Relaxed crystal structures

CaAgP (P-62m), relaxed in PBE:
{"group": "P-62m", "cell": {"a": 7.062, "c": 4.197}, "sites": [["Ca", "3f", 0.4112, 0, 0], ["Ag", "3g", 0.7475, 0, 0.5], ["P", "1a", 0, 0, 0], ["P", "2d", "1/3", "2/3", 0.5]]}

CaCuSi (P63/mmc), relaxed in PBE:
{"group": "P6_3/mmc", "cell": {"a": 4.062, "c": 8.533}, "sites": [["Ca", "2a", 0, 0, 0], ["Cu", "2d", "1/3", "2/3", 0.75], ["Si", "2c", "1/3", "2/3", 0.25]]}

CaAl2Si2 (P-3m1), relaxed in PBE:
{"group": "P-3m1", "cell": {"a": 4.157, "c": 7.087}, "sites": [["Ca", "1a", 0, 0, 0], ["Al", "2d", "1/3", "2/3", 0.6303], ["Si", "2d", "1/3", "2/3", 0.2635]]}

CaNiSb (Pnma), relaxed in PBE:
{"group": "Pnma", "cell": {"a": 7.356, "b": 4.492, "c": 7.618}, "sites": [["Ca", "4c", -0.0111, 0.25, 0.6986], ["Ni", "4c", 0.1776, 0.25, 0.0807], ["Sb", "4c", 0.3068, 0.25, 0.4066]]}

CaMgNiSn (F-43m), relaxed in PBE:
{"group": "F-43m", "cell": {"a": 6.815}, "sites": [["Sn", "4a", 0, 0, 0], ["Ca", "4b", 0.5, 0.5, 0.5], ["Ni", "4c", 0.25, 0.25, 0.25], ["Mg", "4d", 0.75, 0.75, 0.75]]}

Mg2NiSn (F-43m), relaxed in PBE:
{"group": "F-43m", "cell": {"a": 6.59}, "sites": [["Sn", "4a", 0, 0, 0], ["Mg", "4b", 0.5, 0.5, 0.5], ["Ni", "4c", 0.25, 0.25, 0.25], ["Mg", "4d", 0.75, 0.75, 0.75]]}

CaZnSi (P63/mmc), relaxed in PBE:
{"group": "P6_3/mmc", "cell": {"a": 4.229, "c": 8.254}, "sites": [["Ca", "2a", 0, 0, 0], ["Zn", "2d", "1/3", "2/3", 0.75], ["Si", "2c", "1/3", "2/3", 0.25]]}

Ca2NiZnP2 (P-6m2), relaxed in PBE:
{"group": "P-6m2", "cell": {"a": 3.975, "c": 8.446}, "sites": [["Ca", "2g", 0, 0, 0.2219], ["Ni", "1c", "1/3", "2/3", 0], ["P", "1e", "2/3", "1/3", 0], ["Zn", "1f", "2/3", "1/3", 0.5], ["P", "1d", "1/3", "2/3", 0.5]]}
